Relaxed surfaces of PdPt3Hg4 (P4/mmm)

Miller indices refer to the conventional cell with roughly a = 6.0 Å, c = 3.8 Å. A slab's termination, or an adsorbate's site, needn't be the most stable one. Unless it was free, the lattice is the bulk crystal's, which may come from another functional.

A (100) slab (24 Hg, 6 Pd and 18 Pt atoms), relaxed in PBEsol:
48
Lattice="5.9801 0 0 0 7.6478 0 0 0 32.2204" pbc="T T F"
Pt 0 0 7.641
Pt 2.99 0 7.679
Hg 1.485 2.136 8.437
Hg 4.495 2.136 8.437
Hg 1.485 5.511 8.437
Hg 4.495 5.511 8.437
Pd 0 3.824 10.088
Pt 2.99 3.824 10.07
Pd 0 0 10.285
Pt 2.99 0 10.315
Hg 1.486 1.945 11.594
Hg 4.494 1.945 11.594
Hg 1.486 5.703 11.594
Hg 4.494 5.703 11.594
Pt 0 0 13.124
Pt 2.99 0 13.132
Pt 0 3.824 13.125
Pt 2.99 3.824 13.129
Hg 1.487 1.908 14.618
Hg 4.493 1.908 14.618
Hg 1.487 5.739 14.618
Hg 4.493 5.739 14.618
Pd 0 0 16.11
Pt 2.99 0 16.108
Pd 0 3.824 16.11
Pt 2.99 3.824 16.113
Hg 1.487 1.916 17.602
Hg 4.493 1.916 17.602
Hg 1.487 5.732 17.602
Hg 4.493 5.732 17.602
Pt 0 0 19.095
Pt 2.99 0 19.092
Pt 0 3.824 19.096
Pt 2.99 3.824 19.089
Hg 1.486 1.879 20.626
Hg 4.494 1.879 20.626
Hg 1.486 5.769 20.626
Hg 4.494 5.769 20.626
Pd 0 3.824 21.935
Pt 2.99 3.824 21.906
Pd 0 0 22.133
Pt 2.99 0 22.15
Hg 1.485 1.688 23.784
Hg 4.495 1.688 23.784
Hg 1.485 5.96 23.784
Hg 4.495 5.96 23.784
Pt 2.99 3.824 24.541
Pt 0 3.824 24.579

A (100) slab (12 Hg, 3 Pd and 9 Pt atoms), relaxed in PBEsol with the first 12 atoms held:
24
Lattice="3.8239 0 0 0 5.9801 0 0 0 30.7319" pbc="T T F"
Hg 1.912 1.488 11.632
Hg 1.912 4.492 11.632
Pd 0 0 13.12
Pt 0 2.99 13.12
Hg 1.912 1.488 14.609
Hg 1.912 4.492 14.609
Pt 0 0 16.11
Pt 0 2.99 16.11
Hg 1.912 1.488 17.612
Hg 1.912 4.492 17.612
Pd 0 0 19.1
Pt 0 2.99 19.1
Pd 0 0 7.309
Pt 0 2.99 7.457
Hg 1.912 1.459 8.564
Hg 1.912 4.521 8.564
Pt 0 0 10.159
Pt 0 2.99 10.204
Hg 1.912 1.483 20.577
Hg 1.912 4.497 20.577
Pt 0 0 22.109
Pt 0 2.99 22.073
Hg 1.912 1.504 23.575
Hg 1.912 4.476 23.575

A (201) slab (20 Hg, 5 Pd and 15 Pt atoms), relaxed in PBEsol:
40
Lattice="5.9801 0 0 0 9.7083 0 0 0 23.7122" pbc="T T F"
Hg 1.496 0.515 6.964
Hg 4.484 0.515 6.964
Hg 1.494 5.378 6.96
Hg 4.486 5.378 6.96
Pd 0 2.941 7.256
Pt 2.99 2.91 7.297
Pt 0 7.793 7.254
Pt 2.99 7.755 7.295
Pt 0 1.18 9.503
Pt 2.99 1.163 9.519
Hg 1.482 3.637 9.504
Hg 4.499 3.637 9.504
Pd 0 6.026 9.497
Pt 2.99 6.014 9.534
Hg 1.484 8.482 9.518
Hg 4.496 8.482 9.518
Hg 1.483 1.75 11.859
Hg 4.497 1.75 11.859
Pt 0 4.183 11.856
Pt 2.99 4.183 11.856
Hg 1.483 6.615 11.853
Hg 4.497 6.615 11.853
Pd 0 9.037 11.856
Pt 2.99 9.037 11.856
Pd 0 2.339 14.215
Pt 2.99 2.351 14.178
Hg 1.482 4.729 14.208
Hg 4.499 4.729 14.208
Pt 0 7.186 14.209
Pt 2.99 7.203 14.193
Hg 1.484 9.592 14.194
Hg 4.496 9.592 14.194
Pt 2.99 0.611 16.417
Pt 2.99 5.456 16.416
Pt 0 0.573 16.458
Pd 0 5.425 16.456
Hg 1.496 7.851 16.748
Hg 4.484 7.851 16.748
Hg 1.494 2.987 16.752
Hg 4.486 2.987 16.752

A (301) slab (48 Hg, 12 Pd and 36 Pt atoms), relaxed in PBEsol:
96
Lattice="5.9801 0 0 0 25.8738 0 0 0 24.8857" pbc="T T F"
Hg 1.487 22.943 7.275
Hg 4.493 22.943 7.275
Pd 0 25.258 7.387
Hg 1.503 10.303 7.547
Hg 4.477 10.303 7.547
Pt 2.99 25.211 7.494
Hg 1.497 18.478 8.246
Hg 4.483 18.478 8.246
Pt 0 20.797 8.2
Hg 1.496 5.699 8.276
Hg 4.484 5.699 8.276
Pt 0 8.03 8.253
Pt 2.99 8.025 8.3
Pt 2.99 20.798 8.256
Hg 1.487 1.119 8.987
Hg 4.493 1.119 8.987
Pd 0 16.275 9.035
Pd 0 3.502 9.052
Pt 2.99 3.494 9.096
Hg 1.495 13.935 9.053
Hg 4.485 13.935 9.053
Pt 2.99 16.265 9.069
Pt 0 11.621 9.615
Pt 2.99 11.6 9.655
Pt 0 24.438 9.868
Pt 2.99 24.387 9.935
Hg 1.475 22.056 10.249
Hg 4.505 22.056 10.249
Hg 1.481 9.22 10.332
Hg 4.499 9.22 10.332
Pd 0 6.794 10.747
Pt 2.99 6.791 10.785
Pd 0 19.704 10.801
Pt 2.99 19.704 10.839
Hg 1.481 17.375 11.146
Hg 4.499 17.375 11.146
Hg 1.479 4.484 11.205
Hg 4.501 4.484 11.205
Pt 0 2.001 11.413
Pt 2.99 1.989 11.432
Pt 0 14.934 11.504
Pt 2.99 14.928 11.513
Hg 1.481 12.558 11.862
Hg 4.499 12.558 11.862
Hg 1.478 25.537 11.936
Hg 4.502 25.537 11.936
Pd 0 23.08 12.416
Pt 2.99 23.074 12.427
Pd 0 10.202 12.469
Pt 2.99 10.208 12.458
Hg 1.478 7.745 12.949
Hg 4.502 7.745 12.949
Hg 1.481 20.724 13.024
Hg 4.499 20.724 13.024
Pt 0 18.348 13.381
Pt 2.99 18.354 13.373
Pt 0 5.408 13.473
Pt 2.99 5.419 13.453
Hg 1.479 2.924 13.681
Hg 4.501 2.924 13.681
Hg 1.481 15.907 13.74
Hg 4.499 15.907 13.74
Pt 2.99 13.578 14.047
Pd 0 0.614 14.139
Pt 2.99 0.617 14.101
Pd 0 13.578 14.085
Hg 1.475 11.226 14.637
Hg 4.505 11.226 14.637
Hg 1.481 24.062 14.554
Hg 4.499 24.062 14.554
Pt 0 8.844 15.018
Pt 2.99 8.895 14.951
Pt 2.99 21.682 15.231
Pt 0 21.661 15.271
Pd 0 3.906 15.834
Pt 2.99 3.914 15.79
Pt 2.99 17.017 15.817
Hg 1.495 19.347 15.832
Hg 4.485 19.347 15.832
Hg 1.487 6.29 15.899
Hg 4.493 6.29 15.899
Pd 0 17.007 15.851
Hg 1.496 1.71 16.61
Hg 4.484 1.71 16.61
Pt 2.99 12.484 16.63
Hg 1.497 14.804 16.64
Hg 4.483 14.804 16.64
Pt 0 25.252 16.633
Pt 2.99 25.257 16.586
Pt 0 12.485 16.686
Hg 1.503 22.979 17.338
Hg 4.477 22.979 17.338
Pt 2.99 8.071 17.392
Pd 0 8.023 17.499
Hg 1.487 10.339 17.611
Hg 4.493 10.339 17.611

A (110) slab (12 Hg, 3 Pd and 9 Pt atoms), relaxed in PBEsol with the first 8 atoms held:
24
Lattice="3.8239 0 0 0 8.4572 0 0 0 24.8608" pbc="T T F"
Pt 0 0 11.369
Hg 1.912 2.124 11.369
Pd 0 4.229 11.369
Hg 1.912 6.334 11.369
Hg 1.912 0 13.492
Pt 0 2.114 13.483
Hg 1.912 4.229 13.474
Pt 0 6.343 13.483
Hg 1.912 2.154 6.948
Hg 1.912 6.303 6.948
Pd 0 0 7.282
Pt 0 4.229 7.397
Hg 1.912 0 9.231
Pt 0 2.091 9.25
Pt 0 6.366 9.25
Hg 1.912 4.229 9.325
Pd 0 0 15.616
Hg 1.912 2.103 15.574
Pt 0 4.229 15.595
Hg 1.912 6.354 15.574
Pt 0 2.143 17.508
Pt 0 6.314 17.508
Hg 1.912 0 17.92
Hg 1.912 4.229 17.953

A (210) slab (32 Hg, 8 Pd and 24 Pt atoms), relaxed in PBEsol:
64
Lattice="7.6478 0 0 0 13.372 0 0 0 24.9776" pbc="T T F"
Pt 0 10.908 7.637
Hg 1.772 12.937 7.612
Hg 5.876 12.937 7.612
Pt 0 4.181 7.782
Hg 1.823 6.204 7.764
Hg 5.825 6.204 7.764
Pt 0 1.552 8.603
Hg 2.299 3.203 8.638
Hg 5.349 3.203 8.638
Pd 3.824 7.828 8.648
Pt 3.824 0.96 8.667
Pd 0 8.229 8.659
Hg 2.168 10 8.883
Hg 5.48 10 8.883
Pt 3.824 5.296 9.732
Pt 3.824 11.954 9.905
Pt 0 5.534 10.004
Pt 0 12.017 10.004
Hg 1.827 0.692 10.515
Hg 5.821 0.692 10.515
Hg 1.898 7.453 10.557
Hg 5.75 7.453 10.557
Pd 3.824 2.643 11.055
Pd 0 2.789 11.098
Pt 0 9.425 11.25
Pt 3.824 9.365 11.195
Hg 1.959 4.631 11.692
Hg 5.689 4.631 11.692
Hg 1.944 11.32 11.86
Hg 5.704 11.32 11.86
Pt 3.824 0.048 12.441
Pt 3.824 6.664 12.437
Pt 0 6.708 12.54
Pt 0 13.324 12.536
Hg 1.88 2.052 13.117
Hg 5.768 2.052 13.117
Hg 1.865 8.741 13.286
Hg 5.783 8.741 13.286
Pt 3.824 3.947 13.728
Pt 0 4.007 13.783
Pd 3.824 10.583 13.88
Pd 0 10.729 13.923
Hg 1.926 5.919 14.42
Hg 5.722 5.919 14.42
Hg 1.997 12.68 14.463
Hg 5.651 12.68 14.463
Pt 3.824 1.355 14.974
Pt 3.824 7.838 14.974
Pt 0 1.417 15.072
Pt 0 8.076 15.246
Hg 1.656 3.372 16.094
Hg 5.992 3.372 16.094
Pd 3.824 5.143 16.319
Pd 0 5.544 16.33
Hg 1.525 10.169 16.34
Hg 6.123 10.169 16.34
Pt 0 12.412 16.311
Pt 3.824 11.82 16.374
Hg 2.001 7.168 17.214
Hg 5.647 7.168 17.214
Pt 3.824 9.191 17.196
Pt 3.824 2.464 17.34
Hg 2.052 0.435 17.366
Hg 5.596 0.435 17.366

A (221) slab (24 Hg, 6 Pd and 18 Pt atoms), relaxed in PBEsol:
48
Lattice="8.4572 0 0 4.2286 8.739 0 0 0 25.3818" pbc="T T F"
Hg 4.245 3.64 7.4
Hg 6.329 7.978 7.471
Hg 1.708 2.242 7.938
Hg 3.832 6.646 7.975
Pd 4.157 0.973 8.202
Pt 6.304 5.308 8.259
Hg 8.775 6.925 8.407
Hg 6.636 2.54 8.534
Pt 10.488 4.792 8.556
Pt 8.387 0.434 8.739
Pt 6.079 0.078 9.892
Pt 8.273 4.483 9.9
Pt 2.229 0.254 10.128
Pd 4.292 4.642 10.074
Hg 4.218 2.018 10.756
Hg 6.338 6.365 10.797
Hg 10.571 6.306 10.851
Hg 8.547 2.018 10.965
Pd 4.218 8.025 11.609
Pt 6.309 3.618 11.762
Pt 2.18 3.663 11.751
Pt 8.436 7.962 11.806
Hg 6.331 0.909 12.571
Hg 8.434 5.219 12.635
Hg 4.252 5.375 12.747
Hg 2.126 0.946 12.811
Pt 4.25 2.632 13.576
Pt 10.506 6.931 13.631
Pt 6.377 6.975 13.62
Pd 8.468 2.569 13.773
Hg 12.596 8.576 14.416
Hg 2.115 4.288 14.531
Hg 6.348 4.229 14.584
Hg 8.468 8.576 14.626
Pt 6.229 1.601 15.254
Pd 8.394 5.952 15.307
Pt 2.378 1.777 15.49
Pt 4.412 6.111 15.481
Pt 8.528 1.421 16.643
Pt 10.655 5.802 16.826
Hg 6.05 8.054 16.848
Hg 3.911 3.669 16.975
Pt 6.382 5.286 17.123
Pd 4.301 0.882 17.18
Hg 8.854 3.948 17.407
Hg 10.977 8.352 17.444
Hg 6.357 2.616 17.911
Hg 8.441 6.954 17.982

A (211) slab (40 Hg, 10 Pd and 30 Pt atoms), relaxed in PBEsol:
80
Lattice="9.7083 0 0 -3.6836 12.8546 0 0 0 25.2379" pbc="T T F"
Hg 3.134 2.372 7.315
Hg 8.042 2.467 7.334
Pd 9.543 0.031 7.481
Hg -1.413 11.482 7.505
Hg 3.467 11.508 7.52
Pt 0.982 12.795 7.524
Hg 1.345 4.848 7.813
Hg 6.238 4.8 7.801
Pt 1.043 10.135 8.398
Pt 5.912 10.163 8.389
Hg 3.552 8.692 8.546
Hg -1.314 8.679 8.553
Pt 0.69 2.337 8.821
Pt 5.555 2.251 8.767
Pt 1.153 7.305 9.237
Pd 6.01 7.288 9.259
Pd 2.973 0.794 9.501
Pt 7.82 0.776 9.488
Hg -1.244 5.96 9.732
Hg 3.605 5.964 9.725
Hg -3.077 12.395 9.974
Hg 1.764 12.376 10.024
Pt 1.081 4.53 10.53
Pt 5.933 4.539 10.495
Pt -0.692 10.924 10.49
Pt 4.174 10.904 10.474
Hg 3.569 3.164 10.767
Hg 8.388 3.165 10.796
Hg 1.8 9.488 10.98
Hg 6.666 9.487 10.967
Pt 1.152 1.835 11.513
Pd 5.998 1.827 11.521
Pd -0.641 8.119 11.503
Pt 4.208 8.121 11.516
Hg 1.759 6.761 12.045
Hg 6.615 6.76 12.025
Hg 3.578 0.397 12.124
Hg 8.436 0.4 12.126
Pt -0.671 5.372 12.619
Pt 4.183 5.372 12.619
Pt -2.513 11.799 12.619
Pt 2.341 11.799 12.619
Hg -0.07 10.343 13.112
Hg 4.787 10.346 13.114
Hg 1.75 3.984 13.213
Hg 6.606 3.982 13.193
Pd -0.702 2.624 13.735
Pt 4.158 2.623 13.722
Pt -2.494 8.908 13.725
Pd 2.368 8.916 13.717
Hg 1.7 1.257 14.271
Hg 6.565 1.256 14.258
Hg -0.023 7.579 14.442
Hg 4.797 7.579 14.471
Pt 2.433 6.204 14.743
Pt 7.284 6.214 14.708
Pt 5.374 12.674 14.748
Pt 0.508 12.694 14.763
Hg 2.918 11.222 15.214
Hg -1.949 11.203 15.264
Hg -0.099 4.784 15.506
Hg 4.761 4.779 15.513
Pd 5.392 9.949 15.737
Pt 0.545 9.967 15.75
Pt 7.212 3.438 16.001
Pd 2.356 3.456 15.979
Pt -2.033 8.406 16.417
Pt 2.81 8.493 16.471
Hg -0.028 2.064 16.685
Hg 4.813 2.051 16.692
Pt 2.453 0.581 16.849
Pt 7.323 0.609 16.84
Hg 2.128 5.944 17.437
Hg 7.021 5.895 17.425
Pt 3.7 10.803 17.714
Hg 1.215 12.09 17.718
Hg 6.095 12.116 17.733
Pd -1.177 10.712 17.757
Hg 0.324 8.277 17.904
Hg 5.232 8.371 17.923

A (421) slab (36 Hg, 9 Pd and 27 Pt atoms), relaxed in PBEsol:
72
Lattice="9.7083 0 0 -2.341 11.1594 0 0 0 24.3946" pbc="T T F"
Hg 4.218 1.008 7.08
Hg 9.071 1.067 7.057
Hg 7.876 6.635 7.094
Hg 3.063 6.694 7.082
Pd 3.771 3.988 7.37
Pt 7.59 9.575 7.428
Pt 8.638 3.904 7.462
Pt 2.741 9.516 7.511
Hg 1.359 3.059 8.138
Hg 6.16 3.072 8.129
Hg 0.259 8.629 8.081
Hg 5.163 8.62 8.069
Pt 6.739 0.332 8.434
Pd 0.692 5.872 8.41
Pt 1.889 0.316 8.486
Pt 5.542 5.855 8.497
Pt 3.683 2.354 9.643
Pt 8.534 2.335 9.705
Hg 3.044 5.145 9.699
Hg 7.933 5.167 9.741
Pt 2.511 7.9 9.714
Pd 7.394 7.926 9.675
Hg 6.747 10.733 9.73
Hg 1.896 10.741 9.768
Hg 1.261 1.599 10.926
Hg 6.103 1.577 10.894
Pt 5.5 4.338 10.946
Hg 0.084 7.169 10.882
Hg 4.949 7.176 10.895
Pd 4.329 9.921 10.924
Pt 0.65 4.356 10.958
Pt -0.523 9.925 10.974
Pd 3.684 0.773 12.197
Pt 8.538 0.773 12.197
Hg 3.093 3.555 12.182
Hg 7.962 3.563 12.217
Pt 2.513 6.352 12.197
Pt 7.367 6.352 12.197
Hg 6.773 9.141 12.178
Hg 1.933 9.15 12.212
Pt 5.549 2.779 13.421
Pt 4.376 8.349 13.437
Pt -0.474 8.367 13.449
Pd 0.697 2.784 13.471
Hg 0.077 5.529 13.5
Hg 4.942 5.536 13.513
Hg -1.077 11.128 13.5
Hg 3.765 11.106 13.468
Hg 3.13 1.964 14.627
Hg 7.988 1.972 14.664
Pt 2.515 4.805 14.681
Pd 7.34 4.779 14.72
Hg 6.801 7.538 14.653
Hg 1.982 7.56 14.695
Pt 6.201 10.37 14.689
Pt 1.343 10.351 14.751
Pt 5.478 1.229 15.908
Pt -0.516 6.85 15.898
Pt 0.629 1.213 15.961
Pd 4.334 6.833 15.984
Hg -0.137 4.085 16.325
Hg 4.767 4.076 16.314
Hg -1.134 9.633 16.265
Hg 3.667 9.646 16.257
Pt 2.285 3.189 16.884
Pt 6.096 8.801 16.933
Pt 7.145 3.13 16.966
Pd 1.256 8.717 17.025
Hg 3.149 0.538 17.315
Hg 8.005 0.479 17.338
Hg 1.964 6.011 17.313
Hg 6.858 6.07 17.301
